Relaxed surfaces of CsRuIr2As3 (P21/m)

Miller indices refer to the conventional cell with roughly a = 9.7 Å, b = 4.4 Å, c = 9.7 Å, beta = 120.0°. A slab's termination, or an adsorbate's site, needn't be the most stable one. Unless it was free, the lattice is the bulk crystal's, which may come from another functional.

A (100) slab (12 As, 4 Cs, 8 Ir and 4 Ru atoms), relaxed in r2SCAN:
28
Lattice="4.326 0 0 0 9.6314 0 0 0 30.2893" pbc="T T F"
As 1.082 8.535 8.248
Cs 1.082 4.75 8.418
As 3.245 1.751 8.624
Ru 3.245 8.972 9.477
Ir 1.082 0.938 9.661
As 3.245 6.709 10.493
Ir 1.082 7.995 10.761
Ir 3.245 1.576 11.132
As 1.082 2.856 11.46
Ir 3.245 8.628 12.234
Ru 1.082 0.593 12.421
As 1.082 7.816 13.276
As 3.245 1.029 13.655
Cs 3.245 4.813 13.74
Cs 1.082 0.154 16.55
As 1.082 3.937 16.634
As 3.245 6.783 17.013
Ru 3.245 4.374 17.869
Ir 1.082 5.97 18.056
As 3.245 2.111 18.829
Ir 1.082 3.391 19.157
Ir 3.245 6.603 19.528
As 1.082 7.89 19.796
Ir 3.245 4.029 20.629
Ru 1.082 5.627 20.812
As 1.082 3.215 21.665
Cs 3.245 0.217 21.871
As 3.245 6.064 22.041

A (001) slab (12 As, 4 Cs, 8 Ir and 4 Ru atoms), relaxed in r2SCAN:
28
Lattice="4.326 0 0 0 9.7294 0 0 0 30.1426" pbc="T T F"
As 3.245 8.661 8.19
Cs 3.245 4.836 8.42
As 1.082 1.867 8.662
Ir 1.082 9.113 9.43
Ir 3.245 0.974 9.628
As 1.082 6.862 10.465
Ru 3.245 8.15 10.717
Ru 1.082 1.578 11.125
As 3.245 2.86 11.404
Ir 1.082 8.75 12.218
Ir 3.245 0.614 12.422
As 3.245 7.832 13.164
As 1.082 1.072 13.648
Cs 1.082 4.874 13.682
As 3.245 3.741 16.494
Cs 3.245 9.668 16.46
As 1.082 6.71 16.978
Ir 1.082 4.199 17.721
Ir 3.245 5.792 17.925
As 1.082 1.953 18.739
Ru 3.245 3.235 19.018
Ru 1.082 6.392 19.426
As 3.245 7.68 19.678
Ir 1.082 3.839 20.515
Ir 3.245 5.429 20.713
As 3.245 2.945 21.481
Cs 1.082 9.706 21.723
As 1.082 5.881 21.953

A (10-1) slab (12 As, 4 Cs, 8 Ir and 4 Ru atoms), relaxed in r2SCAN:
28
Lattice="4.326 0 0 0 9.5787 0 0 0 30.476" pbc="T T F"
As 3.245 3.659 8.263
Cs 3.245 9.461 8.443
As 1.082 6.478 8.759
Ir 1.082 4.018 9.537
Ru 3.245 5.618 9.75
As 1.082 1.764 10.614
Ir 3.245 3.064 10.82
Ir 1.082 6.253 11.231
As 3.245 7.547 11.479
Ru 1.082 3.692 12.301
Ir 3.245 5.292 12.524
As 3.245 2.823 13.287
As 1.082 5.654 13.787
Cs 1.082 9.419 13.867
Cs 3.245 4.652 16.609
As 3.245 8.417 16.689
As 1.082 1.669 17.189
Ir 1.082 8.779 17.952
Ru 3.245 0.8 18.175
As 1.082 6.524 18.997
Ir 3.245 7.818 19.245
Ir 1.082 1.428 19.656
As 3.245 2.729 19.862
Ru 1.082 8.452 20.726
Ir 3.245 0.474 20.939
As 3.245 7.593 21.717
Cs 1.082 4.609 22.033
As 1.082 0.833 22.213

A (101) slab (18 As, 6 Cs, 12 Ir and 6 Ru atoms), relaxed in r2SCAN:
42
Lattice="4.326 0 0 0 16.8256 0 0 0 31.7509" pbc="T T F"
As 3.245 0.429 8.22
As 1.082 14.587 9.285
Ir 1.082 0.234 9.532
As 1.082 2.744 10.058
Ru 3.245 15.575 10.139
Ir 3.245 1.498 10.499
Cs 3.245 5.399 11.329
Cs 1.082 11.419 11.312
Ir 1.082 15.345 11.735
Ru 1.082 1.279 12.094
As 3.245 14.099 12.147
Ir 3.245 16.614 12.72
As 3.245 8.855 12.948
As 3.245 2.256 12.955
As 1.082 16.433 14.015
As 1.082 6.184 14.096
Ir 1.082 8.64 14.245
Ru 3.245 7.18 14.943
As 1.082 11.229 14.868
Ir 3.245 9.953 15.187
Cs 1.082 2.885 15.89
Cs 3.245 14.053 15.861
Ir 1.082 6.986 16.564
Ru 1.082 9.759 16.808
As 3.245 5.709 16.883
Ir 3.245 8.299 17.505
As 3.245 0.505 17.736
As 3.245 10.755 17.655
As 1.082 8.084 18.803
As 1.082 14.682 18.796
Ir 1.082 0.325 19.031
As 1.082 2.84 19.604
Ru 3.245 15.659 19.657
Ir 3.245 1.593 20.016
Cs 3.245 5.52 20.439
Cs 1.082 11.539 20.422
Ir 1.082 15.44 21.251
Ru 1.082 1.364 21.612
As 3.245 14.195 21.693
Ir 3.245 16.705 22.219
As 3.245 2.352 22.466
As 1.082 16.51 23.531
